Relaxed point defects in ZrSn3O8 (P2/m)

Each is one defect in a periodic cell, named by the atoms that it adds and removes. Nearby atoms may have rearranged, and its site needn't be the most stable one. Unless it was free, the lattice is the bulk crystal's, which may come from another functional.

O in place of one Zr atom (O49Sn18Zr5, charge -1, atomic moments summing to 0.9 μB), loosely relaxed in r2SCAN:
72
Lattice="0.014 0 9.5896 0 9.6316 0 -9.5813 0 4.764" pbc="T T T"
Zr -0.12 6.416 0.088
O -1.006 1.758 1.028
O -0.977 4.806 0.967
O -1.04 7.804 1.033
Sn -2.431 1.601 2.372
Sn -2.441 4.816 2.39
Sn -2.44 8.033 2.385
O -6.183 0.022 3.268
O -6.175 3.243 3.254
O -6.252 6.463 3.324
O -1.545 3.234 3.369
O -1.553 6.401 3.39
O -1.534 9.63 3.351
O -3.869 1.609 3.847
O -3.883 8.025 3.847
O -3.865 4.831 3.876
Sn -4.781 0.004 4.767
Sn -4.776 3.214 4.761
Zr -0.001 3.215 4.764
Sn -4.777 6.426 4.787
Zr -0.026 6.425 4.787
O -8.807 9.381 4.804
Zr -0.022 9.63 4.792
O -5.761 1.61 5.662
O -0.915 1.623 5.705
O -5.711 4.814 5.697
O -0.917 4.809 5.739
O -5.726 8.022 5.696
O -0.947 8.029 5.698
O -8.074 9.529 6.073
O -3.384 0.009 6.219
O -3.346 3.196 6.242
O -8.07 6.394 6.244
O -8.08 3.208 6.252
O -3.339 6.438 6.257
Sn -2.381 1.581 7.201
Sn -7.136 1.658 7.163
Sn -7.163 4.803 7.152
Sn -2.416 4.816 7.163
Sn -7.127 7.942 7.185
Sn -2.39 8.063 7.203
O -6.284 9.629 8.016
O -1.521 0.001 8.057
O -6.218 3.231 8.106
O -1.502 3.226 8.084
O -6.205 6.379 8.104
O -1.461 6.425 8.072
O -8.628 1.579 8.554
O -3.901 1.634 8.622
O -8.621 4.84 8.611
O -8.619 8.028 8.583
O -3.9 8.012 8.619
O -3.842 4.818 8.665
Sn -4.755 0.01 9.523
Zr -0.03 3.064 9.585
Sn -4.799 3.232 9.594
Sn -4.776 6.412 9.582
O -5.75 1.589 10.422
O -5.737 8.047 10.416
O -5.777 4.845 10.486
O -8.06 3.239 10.99
O -8.078 9.621 11.042
O -3.402 0.001 11.061
O -3.422 3.227 11.092
O -3.427 6.406 11.102
O -8.141 6.505 11.132
Sn -7.116 1.63 11.924
Sn -7.076 8.071 11.933
Sn -7.205 4.839 12.014
O -8.511 1.744 13.33
O -8.64 4.82 13.442
O -8.412 8.193 13.733

O in place of one Zr atom (O49Sn18Zr5, charge -3, atomic moments summing to 0.9 μB), loosely relaxed in r2SCAN:
72
Lattice="0.014 0 9.5896 0 9.6316 0 -9.5813 0 4.764" pbc="T T T"
Zr -0.108 6.488 0.118
O -1.036 1.787 1.032
O -0.974 4.831 0.968
O -1.158 7.774 1.066
Sn -2.423 1.619 2.384
Sn -2.429 4.828 2.388
Sn -2.488 8.034 2.437
O -6.144 3.258 3.248
O -6.189 6.447 3.275
O -6.206 9.619 3.275
O -1.541 0.005 3.377
O -1.555 3.251 3.404
O -1.575 6.405 3.43
O -3.866 1.609 3.857
O -3.842 4.841 3.909
O -3.893 8.045 3.889
Sn -4.821 0.025 4.793
Zr 0.006 0.019 4.77
Sn -4.768 3.226 4.767
Zr 0.006 3.228 4.797
Sn -4.794 6.431 4.796
Zr -0.016 6.437 4.805
O -5.735 1.648 5.673
O -0.922 1.622 5.729
O -5.723 4.827 5.703
O -5.734 8.03 5.694
O -0.936 8.047 5.729
O -0.908 4.83 5.779
O -3.395 0.022 6.235
O -3.338 3.211 6.248
O -8.07 6.458 6.246
O -8.076 3.244 6.275
O -3.347 6.444 6.262
O -8.069 0.014 6.379
Sn -7.179 1.608 7.154
Sn -2.37 1.597 7.215
Sn -7.17 4.838 7.167
Sn -2.41 4.827 7.184
Sn -7.163 8.075 7.185
Sn -2.384 8.067 7.207
O -6.147 0.032 8.12
O -1.554 0.01 8.085
O -6.229 3.226 8.104
O -1.497 3.243 8.089
O -6.218 6.439 8.089
O -1.496 6.423 8.099
O -8.624 1.64 8.644
O -8.664 4.848 8.584
O -3.846 1.676 8.669
O -3.857 4.811 8.655
O -8.613 8.015 8.66
O -3.843 8.006 8.65
Sn -4.702 0.036 9.536
Sn -4.825 3.232 9.611
Sn -4.769 6.409 9.556
O -5.661 8.049 10.409
O -5.717 1.599 10.491
O -5.771 4.847 10.467
O -8.034 0.002 10.987
O -8.026 3.258 10.96
O -8.027 6.43 10.978
O -3.411 0.014 11.104
O -3.436 3.251 11.116
O -3.481 6.393 11.142
Sn -7.029 8.046 11.832
Sn -7.145 1.626 11.962
Sn -7.203 4.833 12.021
O -8.588 7.755 13.112
O -8.526 1.818 13.313
O -8.638 4.847 13.442
O -8.88 8.819 13.965
Zr -9.566 3.056 14.35

O in place of one Zr atom (O49Sn18Zr5, charge +1, atomic moments summing to 0.8 μB), loosely relaxed in r2SCAN:
72
Lattice="0.014 0 9.5896 0 9.6316 0 -9.5813 0 4.764" pbc="T T T"
O -0.919 4.787 0.901
O -0.583 1.446 1.164
O -0.957 7.846 1.154
Sn -2.361 4.798 2.321
Sn -2.513 8.028 2.447
Sn -2.491 1.565 2.479
O -6.185 6.418 3.249
O -6.205 0.008 3.275
O -6.188 3.214 3.253
O -1.481 3.157 3.282
O -1.508 6.424 3.317
O -1.535 9.621 3.355
O -3.832 4.8 3.81
O -3.899 1.592 3.911
O -3.903 8.043 3.905
Sn -4.807 6.397 4.744
Sn -4.861 0.004 4.81
Sn -4.813 3.23 4.754
O -9.492 0.331 5.526
O -5.775 1.615 5.711
O -5.736 4.821 5.675
O -0.95 4.818 5.733
O -5.788 8.026 5.695
O -0.929 1.589 5.758
O -0.923 8.05 5.757
O -8.07 3.231 6.233
O -3.37 3.218 6.222
O -8.077 6.423 6.238
O -3.378 6.408 6.217
O -3.363 9.626 6.239
O -8.342 0.142 6.258
Sn -2.442 1.625 7.13
Sn -2.444 7.994 7.129
Sn -7.132 1.718 7.231
Sn -7.173 4.827 7.156
Sn -2.433 4.811 7.174
Sn -7.141 7.939 7.208
O -6.318 0.001 8.01
O -1.529 3.194 8.114
O -6.203 3.27 8.126
O -6.21 6.386 8.124
O -1.523 6.42 8.083
O -1.571 9.627 8.226
O -8.632 1.617 8.608
O -3.881 1.572 8.602
O -8.663 4.82 8.591
O -8.653 8.033 8.562
O -3.869 8.045 8.62
O -3.838 4.812 8.654
Sn -4.809 9.628 9.548
Zr -9.549 0.006 9.566
Zr -9.57 3.221 9.564
Sn -4.743 3.204 9.576
Zr -9.57 6.419 9.564
Sn -4.756 6.413 9.581
O -5.712 1.6 10.45
O -5.641 4.8 10.504
O -5.703 8.032 10.462
O -3.307 0.011 11.007
O -3.241 3.127 10.982
O -8.03 3.234 10.956
O -8.023 6.409 10.952
O -3.342 6.421 11.048
O -8.023 9.629 10.962
Sn -7.108 4.82 11.921
Sn -7.15 1.604 11.95
Sn -7.147 8.035 11.959
O -8.605 1.744 13.287
O -8.594 4.828 13.346
O -8.583 7.893 13.317
Zr -9.47 3.225 14.208
Zr -9.527 6.51 14.256

O in place of one Sn atom (O49Sn17Zr6, charge +2), loosely relaxed in r2SCAN:
72
Lattice="0.014 0 9.5896 0 9.6316 0 -9.5813 0 4.764" pbc="T T T"
O -0.961 1.6 0.926
O -0.969 4.834 0.916
O -0.929 8.054 0.953
Sn -2.427 1.598 2.37
Sn -2.423 4.808 2.373
Sn -2.428 8.025 2.388
O -6.222 0.007 3.291
O -6.246 3.213 3.289
O -1.462 3.198 3.295
O -6.234 6.419 3.29
O -1.475 6.414 3.301
O -1.506 9.622 3.33
O -3.832 1.607 3.843
O -3.858 4.807 3.844
O -3.868 8.039 3.871
Sn -4.804 0.024 4.794
Sn -4.807 3.203 4.768
Zr -0.031 3.27 4.819
Zr -9.556 6.428 4.795
Sn -4.795 6.421 4.753
Zr -0.108 9.528 4.877
O -5.74 1.62 5.638
O -0.906 1.605 5.683
O -5.722 4.822 5.67
O -0.932 4.808 5.711
O -5.766 8.035 5.676
O -0.965 7.955 5.734
O -3.341 3.234 6.218
O -8.18 3.339 6.192
O -3.368 6.403 6.24
O -3.322 9.626 6.224
O -8.067 6.44 6.298
O -8.218 0.195 6.517
Sn -2.45 1.633 7.13
Sn -7.11 4.739 7.172
Sn -2.415 4.824 7.187
Sn -2.467 7.993 7.168
O -7.797 1.249 7.279
Sn -7.062 7.962 7.259
O -1.489 0.001 8.03
O -1.469 3.201 8.048
O -6.198 6.361 8.141
O -1.467 6.439 8.097
O -6.157 9.539 8.093
O -6.192 3.259 8.159
O -8.654 1.45 8.34
O -8.604 4.785 8.617
O -8.622 8.051 8.614
O -3.809 1.599 8.665
O -3.801 4.829 8.687
O -3.849 8.024 8.663
Zr -0.115 0.017 9.48
Zr -9.524 6.394 9.492
Sn -4.78 0.013 9.58
Sn -4.758 3.207 9.561
Sn -4.762 6.415 9.6
O -5.699 1.606 10.5
O -5.696 4.811 10.515
O -5.708 8.026 10.507
O -8.099 0.005 11.017
O -8.083 3.187 11.003
O -3.332 3.207 11.037
O -8.085 6.431 11.03
O -3.324 9.621 11.026
O -3.338 6.427 11.063
Sn -7.146 1.602 11.962
Sn -7.158 4.813 11.952
Sn -7.148 8.032 11.975
O -8.629 1.577 13.4
O -8.63 4.839 13.382
O -8.579 8.075 13.47
Zr -9.551 3.209 14.344

O in place of one Sn atom (O49Sn17Zr6, charge -2), loosely relaxed in r2SCAN:
72
Lattice="0.014 0 9.5896 0 9.6316 0 -9.5813 0 4.764" pbc="T T T"
O -0.998 1.6 0.935
O -1.039 4.843 0.89
O -1.021 8 0.892
Sn -2.432 1.619 2.395
Sn -2.45 4.823 2.362
Sn -2.414 8.019 2.368
O -1.52 3.223 3.304
O -6.238 6.438 3.318
O -1.51 6.419 3.305
O -6.223 9.622 3.317
O -1.532 9.629 3.316
O -6.249 3.184 3.369
O -3.91 1.596 3.901
O -3.866 4.791 3.864
O -3.841 7.987 3.852
Zr -9.54 0.013 4.81
Zr -9.522 3.203 4.843
Sn -4.81 3.208 4.831
Sn -4.789 6.391 4.785
Zr -0.039 6.421 4.831
Sn -4.762 9.555 4.772
O -0.964 1.628 5.744
O -5.711 4.81 5.71
O -0.965 4.805 5.738
O -5.713 7.982 5.679
O -0.972 8.041 5.727
O -5.798 1.451 5.76
O -8.171 3.426 6.166
O -8.104 6.387 6.217
O -8.195 9.408 6.162
O -3.365 0.007 6.263
O -3.407 3.19 6.299
O -3.354 6.414 6.253
Sn -7.225 8.006 7.111
O -6.198 1.342 7.249
Sn -2.372 1.612 7.205
Sn -7.174 4.781 7.198
Sn -2.404 4.807 7.195
Sn -2.41 8.032 7.175
O -5.987 0.015 7.834
O -1.493 3.226 8.114
O -1.491 6.432 8.083
O -6.232 6.474 8.083
O -1.507 9.617 8.111
O -6.26 3.427 8.282
O -8.683 4.879 8.619
O -8.608 8.017 8.644
O -8.712 1.592 8.66
O -3.794 1.632 8.708
O -3.813 4.865 8.699
O -3.841 8.043 8.671
Zr -9.538 0.054 9.504
Zr -9.491 3.176 9.477
Sn -4.722 0.039 9.582
Sn -4.807 3.246 9.569
Sn -4.814 6.446 9.563
Zr 0.003 6.412 9.581
O -5.759 8.09 10.432
O -5.709 1.591 10.496
O -5.653 4.87 10.602
O -8.075 0.007 11.04
O -8.038 3.219 11.032
O -8.06 6.422 11.019
O -3.372 0.006 11.098
O -3.393 3.204 11.076
O -3.397 6.447 11.07
Sn -7.153 1.601 11.968
Sn -7.152 4.821 11.988
Sn -7.167 8.031 11.959
O -8.675 4.837 13.337
O -8.673 8.001 13.339
O -8.639 1.603 13.376

O in place of one Sn atom (O49Sn17Zr6, charge -4), loosely relaxed in r2SCAN:
72
Lattice="0.014 0 9.5896 0 9.6316 0 -9.5813 0 4.764" pbc="T T T"
Zr -0.003 0.032 0.067
O -1.142 1.691 0.802
O -1.024 4.879 0.889
O -0.976 8.001 0.947
Sn -2.469 1.631 2.335
Sn -2.428 4.827 2.373
Sn -2.434 8.054 2.393
O -1.527 0.038 3.298
O -6.245 3.232 3.321
O -1.486 3.23 3.274
O -1.516 6.438 3.33
O -6.24 9.62 3.308
O -6.25 6.443 3.353
O -3.835 1.614 3.821
O -3.857 4.801 3.859
O -3.861 8.057 3.866
Sn -4.824 0.038 4.835
Zr -9.533 3.217 4.817
Sn -4.824 3.177 4.84
Zr -9.505 6.438 4.812
Sn -4.751 6.413 4.779
Zr -0.017 6.462 4.825
O -5.69 1.605 5.664
O -0.962 1.583 5.714
O -5.685 4.837 5.705
O -5.63 7.98 5.73
O -0.903 8.103 5.707
O -0.95 4.876 5.76
O -7.863 9.24 5.925
O -8.214 3.454 6.159
O -3.298 6.434 6.244
O -3.315 3.247 6.252
O -8.018 6.394 6.267
O -3.333 9.628 6.272
O -8.802 0.458 6.679
Sn -2.391 1.619 7.175
Sn -7.138 4.709 7.22
Sn -2.377 4.839 7.217
Sn -2.346 8.051 7.171
Sn -7.015 7.955 7.261
O -1.488 0.017 8.135
O -1.446 3.233 8.061
O -1.44 6.455 8.106
O -6.147 3.314 8.156
O -6.166 6.339 8.152
O -6.237 9.485 8.203
O -8.617 7.971 8.568
O -3.807 1.614 8.678
O -3.755 4.849 8.729
O -8.653 4.872 8.652
O -3.794 8.004 8.67
O -8.584 1.75 8.806
Zr -9.417 0.1 9.342
Sn -4.807 0.007 9.53
Zr -9.569 3.214 9.557
Sn -4.805 3.216 9.552
Sn -4.745 6.425 9.604
O -5.66 1.609 10.559
O -5.658 4.85 10.577
O -5.661 8.004 10.561
O -8.048 0.01 10.997
O -8.044 6.436 11.016
O -3.358 9.621 11.019
O -8.077 3.246 11.08
O -3.39 3.253 11.053
O -3.358 6.445 11.101
Sn -7.146 1.613 11.97
Sn -7.139 4.837 11.985
Sn -7.161 8.044 11.965
O -8.663 4.867 13.348
O -8.692 8.015 13.319
O -8.63 1.594 13.396

O in place of one Sn atom (O49Sn17Zr6, charge +1, atomic moments summing to 2.5 μB), loosely relaxed in r2SCAN:
72
Lattice="0.014 0 9.5896 0 9.6316 0 -9.5813 0 4.764" pbc="T T T"
O -0.963 1.604 0.916
O -0.981 4.861 0.886
O -0.948 8.055 0.913
Sn -2.404 1.586 2.379
Sn -2.387 4.821 2.365
Sn -2.421 8.015 2.356
O -6.216 0.008 3.309
O -6.245 3.199 3.318
O -1.452 3.199 3.293
O -6.234 6.403 3.302
O -1.457 6.423 3.292
O -1.518 9.604 3.338
O -3.832 4.821 3.838
O -3.845 8.004 3.849
O -3.835 1.6 3.858
Sn -4.758 3.228 4.729
Sn -4.757 9.603 4.749
Zr -9.53 3.227 4.79
Zr 0.004 3.258 4.778
Zr -9.557 6.429 4.76
Sn -4.793 6.413 4.762
Zr -0.091 9.527 4.878
O -5.812 1.595 5.618
O -0.898 1.618 5.68
O -5.689 4.803 5.692
O -0.941 4.773 5.698
O -5.738 8.033 5.671
O -0.981 7.964 5.743
O -3.34 0.008 6.229
O -3.384 3.206 6.246
O -8.198 3.441 6.2
O -3.359 6.392 6.242
O -8.071 6.523 6.269
O -8.281 0.091 6.522
Sn -2.423 1.629 7.144
Sn -7.166 4.839 7.111
O -7.902 1.228 7.24
Sn -2.406 4.81 7.194
Sn -2.473 7.995 7.177
Sn -7.055 8.029 7.269
O -1.485 0.001 8.03
O -1.467 3.201 8.06
O -6.192 6.379 8.111
O -1.462 6.435 8.074
O -6.124 9.563 8.088
O -8.713 1.425 8.333
O -6.324 3.333 8.302
O -3.832 1.606 8.646
O -8.588 4.819 8.635
O -3.82 4.801 8.679
O -8.616 8.034 8.661
O -3.82 8.003 8.686
Zr -0.09 0.028 9.495
Zr -9.54 6.401 9.523
Sn -4.708 3.187 9.615
Sn -4.77 6.404 9.59
Sn -4.79 9.625 9.569
O -5.673 1.603 10.521
O -5.714 4.783 10.489
O -5.698 8.005 10.515
O -8.089 0.002 11.024
O -8.066 3.177 10.995
O -8.081 6.427 11.038
O -3.331 9.627 11.031
O -3.313 3.203 11.078
O -3.343 6.409 11.054
Sn -7.138 1.593 11.959
Sn -7.157 4.806 11.953
Sn -7.132 8.025 11.972
O -8.644 4.848 13.35
O -8.6 1.585 13.417
O -8.585 8.083 13.442

O in place of one Sn atom (O49Sn17Zr6, charge -1, atomic moments summing to 0.9 μB), loosely relaxed in r2SCAN:
72
Lattice="0.014 0 9.5896 0 9.6316 0 -9.5813 0 4.764" pbc="T T T"
O -0.994 1.599 0.94
O -1.03 4.835 0.891
O -1.019 8.002 0.897
Sn -2.411 1.618 2.42
Sn -2.433 4.832 2.361
Sn -2.406 8.019 2.377
O -1.517 3.228 3.32
O -6.223 6.436 3.307
O -1.491 6.42 3.3
O -6.223 9.628 3.337
O -1.526 9.629 3.332
O -6.24 3.194 3.373
O -3.929 1.602 3.927
O -3.855 4.821 3.853
O -3.839 7.989 3.853
Zr -9.552 0.004 4.804
Zr -9.523 3.201 4.837
Sn -4.775 3.25 4.8
Sn -4.788 6.405 4.787
Zr -0.025 6.418 4.835
Sn -4.755 9.552 4.77
O -0.957 1.619 5.747
O -5.709 4.813 5.706
O -0.954 4.811 5.741
O -5.714 7.995 5.694
O -0.958 8.034 5.73
O -5.741 1.479 5.876
O -3.359 0.007 6.25
O -8.156 3.385 6.171
O -8.113 6.368 6.208
O -8.189 9.414 6.172
O -3.399 3.198 6.287
O -3.358 6.416 6.255
O -6.463 1.302 7.139
Sn -7.243 7.975 7.096
Sn -2.374 1.61 7.194
Sn -7.182 4.766 7.177
Sn -2.401 4.809 7.19
Sn -2.412 8.036 7.166
O -6.037 0.121 7.803
O -1.504 3.221 8.117
O -6.232 6.446 8.065
O -1.514 6.438 8.094
O -1.515 9.617 8.118
O -6.206 3.348 8.225
O -8.637 4.859 8.637
O -8.584 8.015 8.648
O -3.892 8.072 8.634
O -8.687 1.595 8.677
O -3.825 1.626 8.678
O -3.826 4.855 8.691
Zr -9.524 0.05 9.513
Zr -9.493 3.169 9.496
Sn -4.714 0.049 9.614
Sn -4.765 3.237 9.594
Zr -0.009 6.412 9.563
Sn -4.813 6.452 9.553
O -5.765 8.097 10.422
O -5.703 1.6 10.505
O -5.688 4.851 10.543
O -8.035 3.216 11.043
O -8.056 6.425 11.027
O -8.065 0.01 11.052
O -3.364 0.016 11.117
O -3.382 3.2 11.1
O -3.395 6.45 11.058
Sn -7.151 1.605 11.98
Sn -7.155 4.823 11.986
Sn -7.166 8.032 11.967
O -8.673 4.834 13.343
O -8.667 8.002 13.349
O -8.632 1.597 13.392

O in place of one Sn atom (O49Sn17Zr6, charge -3, atomic moments summing to 0.9 μB), loosely relaxed in r2SCAN:
72
Lattice="0.014 0 9.5896 0 9.6316 0 -9.5813 0 4.764" pbc="T T T"
O -1.114 1.673 0.79
O -1.014 4.893 0.895
O -0.949 8.057 0.942
Sn -2.451 1.632 2.337
Sn -2.428 4.827 2.383
Sn -2.421 8.059 2.398
O -1.477 0.038 3.273
O -6.244 3.235 3.317
O -1.473 3.23 3.266
O -6.248 6.444 3.345
O -1.497 6.444 3.317
O -6.235 9.619 3.31
O -3.818 1.615 3.824
O -3.86 4.803 3.859
O -3.852 8.055 3.876
Sn -4.811 0.041 4.821
Zr -9.542 3.243 4.804
Sn -4.831 3.176 4.832
Zr -9.516 6.446 4.817
Sn -4.765 6.412 4.776
Zr -0.009 6.448 4.821
O -5.707 1.596 5.641
O -0.969 1.592 5.727
O -5.712 4.835 5.69
O -0.953 4.869 5.75
O -5.668 7.992 5.714
O -0.925 8.08 5.717
O -7.884 9.346 5.985
O -3.337 3.263 6.249
O -8.23 3.43 6.17
O -3.325 6.421 6.247
O -8.019 6.437 6.284
O -3.341 9.629 6.267
O -8.828 0.337 6.739
Sn -2.431 1.644 7.149
Sn -2.387 8.031 7.149
Sn -7.129 4.691 7.219
Sn -2.374 4.841 7.213
Sn -6.97 7.928 7.314
O -1.502 0.017 8.085
O -1.456 3.228 8.055
O -1.438 6.469 8.104
O -6.152 3.297 8.162
O -6.147 6.309 8.159
O -6.22 9.494 8.189
O -8.642 4.868 8.646
O -8.603 7.984 8.591
O -3.799 1.609 8.683
O -3.741 4.848 8.732
O -3.79 8.002 8.671
O -8.627 1.706 8.778
Zr -9.446 0.077 9.435
Sn -4.802 0.002 9.534
Zr -0.079 0.053 9.51
Zr -9.554 3.211 9.546
Sn -4.8 3.223 9.548
Sn -4.731 6.416 9.613
O -5.652 1.606 10.556
O -5.649 4.849 10.584
O -5.661 8 10.552
O -8.055 0.013 11.033
O -3.373 3.247 11.044
O -8.052 6.443 11.031
O -3.348 9.624 11.021
O -8.076 3.235 11.078
O -3.336 6.453 11.099
Sn -7.126 1.618 11.974
Sn -7.138 4.836 11.976
Sn -7.143 8.04 11.966
O -8.621 1.592 13.407
O -8.652 4.886 13.361
O -8.669 8.05 13.355

Zr in place of one O atom (O47Sn18Zr7, charge +2), loosely relaxed in r2SCAN:
72
Lattice="0.014 0 9.5896 0 9.6316 0 -9.5813 0 4.764" pbc="T T T"
O -0.874 1.604 0.963
O -0.936 4.89 0.954
O -0.934 7.953 0.95
Sn -2.322 1.603 2.37
Sn -2.417 4.848 2.392
Sn -2.414 7.99 2.388
O -1.465 3.237 3.286
O -1.465 9.601 3.287
O -6.375 0.168 3.421
O -6.383 3.044 3.417
O -6.337 6.419 3.424
O -1.527 6.42 3.37
O -3.752 1.602 3.763
O -3.907 4.806 3.801
O -3.904 8.028 3.797
Sn -4.656 0.016 4.741
Sn -4.66 3.188 4.751
Zr -0.031 3.237 4.771
Sn -4.812 6.419 4.791
Zr -0.03 9.605 4.77
Zr -7.176 1.611 5.128
O -0.937 1.605 5.74
O -5.664 4.782 5.725
O -0.911 4.825 5.748
O -0.911 8.017 5.748
O -5.662 8.065 5.719
O -8.02 3.278 5.981
O -8.019 9.57 5.981
O -3.292 3.223 6.235
O -8.016 6.423 6.16
O -3.331 6.421 6.197
O -3.296 9.619 6.232
Sn -2.426 1.604 7.148
Sn -7.145 4.838 7.148
Sn -7.147 8.013 7.141
Sn -2.415 4.851 7.155
Sn -2.415 7.992 7.154
Sn -6.753 1.606 7.824
O -1.567 0.004 8.11
O -1.569 3.204 8.113
O -6.254 6.426 8.149
O -1.463 6.421 8.084
O -6.255 3.489 8.389
O -6.258 9.355 8.394
O -8.695 4.811 8.505
O -8.695 8.03 8.505
O -3.963 1.606 8.556
O -8.568 1.605 8.742
O -3.815 4.866 8.661
O -3.814 7.978 8.661
Zr -9.533 6.422 9.535
Sn -4.662 3.283 9.623
Zr -0.192 3.298 9.585
Sn -4.802 6.422 9.61
Zr -0.182 9.545 9.583
Sn -4.661 9.561 9.623
O -5.719 1.606 10.357
O -5.568 4.817 10.693
O -5.566 8.027 10.694
O -3.203 0.011 10.991
O -3.201 3.197 10.987
O -8.053 3.279 10.964
O -8.01 6.42 10.998
O -3.306 6.419 11.032
O -8.051 9.562 10.969
Sn -7.235 1.605 11.704
Sn -7.145 4.813 11.994
Sn -7.142 8.025 11.993
O -8.708 1.604 13.333
O -8.708 4.767 13.32
O -8.703 8.07 13.32
Zr -9.49 6.42 14.274

Zr in place of one O atom (O47Sn18Zr7, charge +4), loosely relaxed in r2SCAN:
72
Lattice="0.014 0 9.5896 0 9.6316 0 -9.5813 0 4.764" pbc="T T T"
O -0.98 4.693 0.826
O -0.96 8.117 0.858
O -0.818 1.6 1.045
Sn -2.422 4.79 2.304
Sn -2.412 7.993 2.309
Sn -2.285 1.573 2.731
O -6.292 3.162 3.326
O -1.487 3.281 3.332
O -6.261 6.383 3.299
O -1.516 6.383 3.256
O -1.466 9.504 3.325
O -6.247 9.618 3.342
O -3.94 4.72 3.681
O -3.898 8.006 3.725
O -3.635 1.533 4.247
Zr -9.354 3.272 4.66
Sn -4.771 6.353 4.68
Zr -9.377 9.538 4.664
Sn -4.886 3.231 4.77
Zr -0.098 6.398 4.838
Sn -4.836 9.495 4.808
O -0.944 1.561 5.537
O -5.752 4.82 5.665
O -5.715 7.913 5.701
O -0.894 8.087 5.748
O -5.575 1.551 5.809
O -0.894 4.724 5.81
O -8.008 3.187 6.132
O -3.325 6.348 6.108
O -8.011 9.6 6.134
O -3.382 3.337 6.17
O -8.17 6.392 6.162
Zr -2.604 1.54 6.52
Sn -2.624 8.102 6.98
Sn -7.157 1.578 7.128
Sn -7.2 4.845 7.119
Sn -7.197 7.938 7.119
Sn -2.428 4.832 7.188
O -1.634 0.272 8.121
O -1.638 2.999 8.109
O -6.36 3.219 8.09
O -6.235 6.387 8.082
O -1.624 6.515 8.061
O -6.383 9.57 8.116
O -4.092 1.569 8.44
O -8.67 1.594 8.489
O -8.666 7.926 8.542
O -3.88 4.741 8.644
O -8.675 4.845 8.555
O -3.923 8.072 8.629
Sn -2.394 1.621 9.459
Zr -9.446 3.245 9.508
Sn -4.989 3.242 9.534
Sn -4.762 6.406 9.513
Zr -9.407 9.542 9.486
Zr -0.158 6.413 9.553
Sn -4.987 9.556 9.557
O -5.714 1.586 10.486
O -5.665 4.831 10.536
O -5.653 7.966 10.565
O -3.228 0.201 10.881
O -3.245 2.972 10.877
O -3.258 6.399 10.911
O -8.017 3.18 10.993
O -8.066 6.404 10.963
O -8 9.599 11
Sn -7.134 1.573 11.944
Sn -7.156 4.826 11.922
Sn -7.139 7.961 11.949
O -8.646 1.584 13.318
O -8.692 4.877 13.29
O -8.662 7.941 13.32

Zr in place of one O atom (O47Sn18Zr7, charge +6), loosely relaxed in r2SCAN:
72
Lattice="0.014 0 9.5896 0 9.6316 0 -9.5813 0 4.764" pbc="T T T"
Zr -0.036 6.422 0.018
O -0.953 1.606 0.777
O -0.869 4.77 1.007
O -0.87 8.075 1.006
Sn -2.542 1.607 1.931
Sn -2.413 4.827 2.339
Sn -2.413 8.018 2.339
O -1.554 0.155 3.336
O -1.554 3.058 3.337
O -6.298 3.246 3.409
O -6.21 6.42 3.424
O -1.595 6.423 3.356
O -6.297 9.597 3.409
O -3.899 1.605 3.677
O -3.835 4.79 3.821
O -3.834 8.052 3.82
Zr -2.081 1.607 4.718
Zr -9.486 3.246 4.733
Sn -4.811 3.265 4.72
Zr -9.484 9.598 4.732
Sn -4.81 9.576 4.72
Sn -4.695 6.421 4.786
Zr -0.158 6.421 4.845
O -0.176 1.606 5.237
O -5.491 1.605 5.742
O -0.791 4.621 5.701
O -0.792 8.222 5.701
O -5.527 4.782 5.839
O -5.527 8.06 5.84
O -7.942 6.42 6.039
O -3.071 0.213 6.064
O -3.072 2.996 6.064
O -3.096 6.419 6.074
O -8.033 0.048 6.259
O -8.035 3.161 6.259
Sn -6.982 1.606 7.03
Sn -7.135 4.874 7.101
Sn -7.135 7.964 7.101
Sn -2.374 4.794 7.151
Sn -2.375 8.043 7.151
Sn -2.569 1.604 7.669
O -1.516 3.211 8.146
O -6.206 6.419 8.07
O -1.501 6.419 8.077
O -1.516 9.628 8.145
O -6.693 0.064 8.385
O -6.693 3.148 8.386
O -8.684 5.058 8.42
O -8.683 7.786 8.42
O -3.982 4.715 8.469
O -3.982 8.128 8.468
O -4.278 1.605 8.579
Zr -9.068 3.461 9.492
Sn -4.727 6.422 9.483
Zr -9.07 9.382 9.494
Sn -4.991 3.272 9.634
Sn -4.991 9.57 9.634
O -5.695 4.911 10.533
O -5.695 7.932 10.533
O -5.62 1.605 10.675
O -3.346 3.294 10.88
O -3.24 6.422 10.897
O -3.346 9.551 10.881
O -7.882 3.245 11.032
O -8.116 6.422 11.041
O -7.881 9.597 11.033
Sn -7.122 4.888 12.02
Sn -7.12 7.952 12.021
Sn -7.098 1.606 12.054
O -8.621 1.606 13.361
O -8.667 4.832 13.364
O -8.666 8.011 13.364
